Relaxed structures: amorphous SiO2/HfO2 with an oxide layer of 75% Ho and 25% Ga

Each slab has the added oxide between SiO2 below and HfO2 above. Learned potentials melted, quenched and relaxed it. DFT then relaxed only its middle, for up to 12 steps.

A slab (Ga2Hf24Ho6O108Si24), relaxed in r2SCAN:
164
Lattice="10.5 0 0 0 10.5 0 0 0 29" pbc="T T F"
O 7.371 4.934 5.303
O 4.651 5.591 5.275
O 9.384 2.866 5.545
O 2.756 3.813 5.511
O 6.246 7.569 5.489
O 1.428 1.684 5.55
O 9.777 0.232 5.814
Si 6.162 5.963 5.792
O 4.251 1.66 5.977
Si 10.389 1.69 6.118
Si 8.045 3.649 6.131
Si 3.29 5.213 6.093
O 2.093 6.323 6.106
O 6.211 10.37 6.116
Si 2.782 2.344 6.199
O 6.855 2.518 6.154
O 8.3 8.687 6.263
Si 6.706 8.83 6.435
O 0.492 8.458 6.453
Si 5.757 1.38 6.59
Si 9.676 9.382 6.698
Si 1.117 7.121 7.144
O 6.214 5.723 7.397
O 8.59 4.231 7.571
O 3.717 4.89 7.624
O 10.267 6.33 7.63
O 10.495 1.789 7.75
O 2.528 2.356 7.818
O 6.161 8.542 7.932
O 5.701 1.542 8.203
O 9.468 9.701 8.269
O 0.676 4.146 8.435
Si 9.78 4.975 8.396
Si 5.046 5.304 8.429
O 2.06 7.514 8.416
Si 1.121 2.605 8.591
O 5.593 4.045 9.254
O 4.848 6.617 9.342
Si 5.23 8.212 9.254
Si 5.646 2.452 9.533
O 3.79 8.988 9.487
Si 2.322 8.25 9.813
O 9.257 5.369 9.873
Si 9.886 9.666 9.857
O 1.338 2.16 10.1
O 0.949 9.158 10.056
O 9.733 0.676 10.391
O 4.295 2.138 10.372
O 6.933 2.244 10.543
O 6.168 8.51 10.511
O 8.764 8.886 10.786
O 2.543 7.208 11.002
Si 0.105 1.815 11.103
O 9.683 3.138 11.162
Si 9.218 4.663 11.32
Si 7.312 8.981 11.548
Si 3.981 2.759 11.831
O 3.126 4.119 11.947
O 7.683 4.509 11.854
Si 7.08 2.985 11.989
Ga 3.151 5.963 12.119
O 5.494 3.245 12.419
O 10.136 5.484 12.36
O 6.788 10.244 12.355
O 0.691 1.421 12.492
O 7.274 7.724 12.714
O 3.574 1.523 12.8
O 4.909 6.119 12.849
O 7.798 2.35 13.303
O 1.957 6.284 13.527
Si 5.91 7.26 13.451
O 1.35 9.242 13.5
Si 0.541 5.518 13.702
Hf 1.942 0.566 13.759
Ho 5.343 0.269 13.956
O 4.957 8.424 14.08
O 0.757 4.025 14.25
Ho 5.311 4.316 14.46
O 10.305 6.548 14.777
Ga 1.104 8.057 14.802
O 5.634 2.257 14.896
O 6.382 6.565 14.898
O 3.435 0.061 15.059
O 0.92 1.508 15.166
Hf 7.595 2.143 15.284
O 7.032 0.181 15.437
Si 0.536 3.012 15.509
Ho 8.48 7.562 15.592
O 3.776 5.193 15.715
Hf 4.327 7.264 15.786
O 6.945 4.1 15.897
O 10.264 8.922 15.881
O 9.473 3.161 15.967
O 2.53 7.996 15.986
O 1.401 3.571 16.791
O 4.98 8.652 17.093
Ho 3.122 10.013 17.099
O 8.313 6.217 17.343
O 8.194 8.731 17.41
O 8.493 0.969 17.453
Hf 9.938 9.966 17.549
O 1.202 0.439 17.627
O 4.717 0.89 17.559
O 4.842 6.242 17.59
Ho 6.541 10.19 17.61
Hf 3.068 4.741 17.69
Ho 10.012 4.674 17.748
Hf 6.576 4.902 17.689
O 1.396 5.96 17.671
O 5.026 3.719 18.119
O 7.916 3.742 18.494
O 2.797 3.147 18.941
O 2.98 8.446 18.899
O 10.261 8.462 18.87
Hf 1.322 1.781 19.135
Hf 4.614 2.016 19.127
O 10.293 3.083 19.131
Hf 8.287 7.419 19.09
Hf 4.819 7.539 19.145
Hf 8.502 2.012 19.192
Hf 1.381 7.234 19.176
O 6.529 8.605 19.331
O 6.578 1.109 19.502
O 6.637 6.046 19.524
O 10.017 0.59 19.615
O 3.139 5.92 19.576
O 9.978 6.034 19.599
O 3.065 0.718 19.658
O 4.816 1.892 21.248
O 8.325 1.896 21.247
O 8.323 7.146 21.248
O 1.322 1.894 21.254
O 1.322 7.143 21.251
O 4.819 7.144 21.251
O 1.32 4.621 21.444
O 4.817 4.622 21.44
O 8.319 4.624 21.441
O 1.322 9.869 21.442
O 4.818 9.872 21.447
O 8.322 9.876 21.442
Hf 3.07 0.49 21.74
Hf 6.57 0.489 21.733
Hf 10.073 0.492 21.735
Hf 3.068 5.741 21.736
Hf 6.569 5.741 21.734
Hf 10.069 5.74 21.734
Hf 1.319 3.156 22.836
Hf 4.818 3.155 22.829
Hf 8.319 3.154 22.829
Hf 1.32 8.405 22.834
Hf 4.819 8.404 22.835
Hf 8.321 8.407 22.831
O 3.071 1.867 23.209
O 6.571 1.865 23.199
O 10.07 1.866 23.206
O 3.069 7.116 23.206
O 6.571 7.116 23.203
O 10.07 7.117 23.202
O 3.07 4.308 23.262
O 6.567 4.305 23.256
O 10.067 4.307 23.26
O 3.068 9.557 23.266
O 6.57 9.557 23.259
O 10.07 9.559 23.26

A slab (Ga2Hf24Ho6O108Si24), relaxed in r2SCAN:
164
Lattice="10.5 0 0 0 10.5 0 0 0 29" pbc="T T F"
O 0.847 8.879 5.095
O 0.932 1.259 5.311
O 0.265 6.257 5.422
O 2.784 7.264 5.437
Si 1.23 7.497 5.865
Si 0.783 10.255 5.946
O 1.045 3.868 6.016
O 5.348 8.243 6.047
O 8.918 4.305 6.084
O 4.71 5.647 6.175
Si 10.377 4.962 6.329
Si 4.135 7.156 6.294
Si 1.398 2.364 6.44
O 9.794 10.191 6.542
O 8.168 1.87 6.666
O 2.973 2.084 6.741
O 4.761 0.127 6.832
O 6.418 3.913 6.862
Si 7.937 3.423 7.039
O 7.31 9.97 7.047
O 2.071 10.156 6.964
Si 5.804 9.42 7.116
Si 8.584 0.428 7.289
Si 3.33 0.616 7.371
Si 5.347 4.935 7.491
O 1.03 7.616 7.495
O 0.608 2.029 7.821
O 10.328 5.417 7.891
O 3.703 7.353 7.853
O 4.253 4.157 8.4
O 5.888 6.121 8.513
O 8.192 3.64 8.613
O 5.713 8.797 8.619
Si 0.256 6.779 8.66
O 9.165 0.664 8.811
Si 4.938 7.411 8.91
O 3.46 0.611 8.978
Si 10.486 1.523 9.271
O 9.502 7.543 9.335
O 1.385 6.629 9.818
Si 3.568 3.93 9.894
O 1.966 4.167 9.893
Si 8.944 3.928 9.988
O 1.22 0.978 10.156
O 10.049 5.011 10.244
O 9.733 2.54 10.33
Si 2.831 1.038 10.403
O 4.621 7.498 10.474
O 3.624 2.445 10.569
O 7.572 8.688 10.605
Si 1.097 5.291 10.717
Si 8.93 7.926 10.837
O 4.315 4.938 10.862
Ho 6.051 9.993 10.874
O 7.826 4.173 11.151
O 3.331 10.478 11.515
Si 4.623 6.311 11.674
O 10.03 8.801 11.654
O 8.69 6.601 11.784
O 7.052 0.986 11.902
O 6.167 6.125 12.109
Si 7.614 5.498 12.2
O 1.161 5.465 12.261
Ho 8.496 2.283 12.524
O 9.924 0.803 12.691
O 3.626 6.647 12.808
O 5.389 9.473 12.778
Si 9.834 9.748 13.001
Si 3.926 10.167 13.072
Ho 1.658 7.171 13.543
O 7.857 4.723 13.602
O 4.34 1.111 13.689
O 8.456 9.38 13.799
O 3.161 9.056 13.933
O 0.648 9.246 13.877
Ho 6.529 0.262 14.26
O 7.263 2.372 14.334
Si 6.931 3.91 14.788
O 5.4 4.338 14.785
O 1.96 0.835 15.043
O 9.917 6.969 15.203
O 2.252 6.374 15.332
Si 1.112 10.033 15.349
Hf 3.64 1.752 15.641
O 2.818 3.54 15.606
Ga 3.837 8.734 15.812
Hf 8.838 8.738 15.838
O 4.781 10.336 15.835
Hf 3.862 5.305 15.87
O 10.147 10.256 15.908
O 4.765 7.163 16.018
O 7.295 10.022 16.149
O 7.681 4.28 16.187
Ga 8.833 5.808 16.198
O 1.982 8.947 16.271
O 7.523 7.125 16.384
O 5.431 2.065 16.792
Ho 1.136 7.002 17.238
O 2.855 1.627 17.515
Ho 1.34 3.351 17.526
O 2.616 5.252 17.544
O 10.137 5.276 17.467
O 10.156 2.096 17.593
O 9.812 8.3 17.59
Hf 5.994 0.053 17.662
O 5.194 5.17 17.692
O 4.628 8.837 17.81
Hf 6.101 7.233 17.905
Hf 6.309 3.361 18.109
O 7.233 1.455 18.482
O 7.082 9.016 18.575
O 7.741 6.578 18.99
O 7.94 3.758 19.076
O 2.432 7.171 19.087
Hf 9.137 1.878 19.167
Hf 3.666 5.214 19.276
Hf 8.938 8.601 19.327
O 2.513 3.487 19.426
Hf 9.235 5.266 19.375
Hf 3.247 1.536 19.468
Hf 3.45 8.795 19.453
O 4.881 0.221 19.59
O 2.248 10.359 19.627
O 5.072 3.482 19.694
O 4.975 6.971 19.744
O 9.705 10.452 19.714
O 10.331 3.537 19.845
O 10.229 7.016 19.861
O 9.074 1.759 21.45
O 3.826 1.76 21.453
O 3.821 5.252 21.456
O 9.071 5.252 21.457
O 9.073 8.749 21.455
O 3.825 8.751 21.457
O 6.35 1.754 21.645
O 1.099 1.755 21.65
O 1.097 5.254 21.659
O 6.348 5.253 21.653
O 1.099 8.751 21.653
O 6.349 8.752 21.65
Hf 5.237 0.004 21.939
Hf 10.487 0.004 21.937
Hf 5.233 3.503 21.938
Hf 10.484 3.503 21.942
Hf 5.234 7.001 21.94
Hf 10.484 7.003 21.946
Hf 2.571 1.754 23.038
Hf 7.821 1.754 23.034
Hf 2.57 5.252 23.042
Hf 7.819 5.252 23.041
Hf 2.57 8.752 23.041
Hf 7.819 8.752 23.038
O 3.864 0.005 23.409
O 9.113 0.006 23.404
O 3.862 3.503 23.412
O 9.113 3.502 23.414
O 3.861 7.002 23.41
O 9.111 7.003 23.416
O 1.424 0.004 23.464
O 6.674 0.005 23.463
O 1.421 3.502 23.469
O 6.672 3.502 23.463
O 1.421 7.005 23.473
O 6.671 7.004 23.466
